Relaxed structures: P-6m2 TaN(11-20) on Fm-3m Ag(111)

1 cell of TaN(11-20) on 2 of Ag(111), with [0001] along [10-1]; the film is strained by +0.2% and −1.5% in the plane and +0.6% along its normal. The learned potential PET-MAD placed the film on the substrate, for up to three pairs of terminations. DFT then relaxed up to 6 Å on each side of the interface, with the rest of the substrate held and the rest of the film rigid, and the same atoms of each slab alone.

The interface (10 Ag, 8 N and 8 Ta atoms), relaxed in r2SCAN+rVV10:
26
Lattice="2.8869 0 0 0 5.0002 0 0 0 35.84" pbc="T T F"
Ag 0.001 1.666 6.965
Ag 1.445 4.166 6.965
Ag 1.445 2.496 9.325
Ag 0.001 4.996 9.325
Ag 1.443 0.833 11.674
Ag 0 3.334 11.674
Ag 2.885 1.671 14.025
Ag 1.441 4.148 14.008
Ag 2.881 4.988 16.316
Ag 1.442 2.437 16.449
Ta 1.431 4.565 18.765
N 2.874 3.077 18.929
N 2.874 0.489 20.181
Ta 1.43 2.158 20.191
N 2.873 2.971 21.698
Ta 1.43 4.648 21.683
N 2.874 0.477 23.157
Ta 1.43 2.143 23.151
N 2.872 2.982 24.626
Ta 1.431 4.643 24.632
N 2.873 0.471 26.073
Ta 1.432 2.141 26.094
N 2.873 2.97 27.587
Ta 1.433 4.649 27.606
N 2.877 0.55 28.896
Ta 1.432 2.021 28.95

The strained slab of P-6m2 TaN(11-20) alone (8 N and 8 Ta atoms), relaxed in r2SCAN+rVV10:
16
Lattice="2.8869 0 0 0 5.0002 0 0 0 24" pbc="T T F"
Ta 1.427 4.548 6.924
N 2.87 3.098 6.991
N 2.87 0.494 8.294
Ta 1.427 2.156 8.291
N 2.87 2.968 9.796
Ta 1.427 4.649 9.79
N 2.87 0.476 11.263
Ta 1.427 2.143 11.255
N 2.869 2.981 12.732
Ta 1.427 4.641 12.738
N 2.87 0.47 14.179
Ta 1.429 2.139 14.2
N 2.87 2.968 15.693
Ta 1.429 4.648 15.712
N 2.873 0.548 17.002
Ta 1.429 2.02 17.056
